Relaxed crystal structures

Ca3TlN (Pm-3m), relaxed in r2SCANh:
{"group": "Pm-3m", "cell": {"a": 4.915}, "sites": [["Ca", "3c", 0, 0.5, 0.5], ["Tl", "1a", 0, 0, 0], ["N", "1b", 0.5, 0.5, 0.5]]}
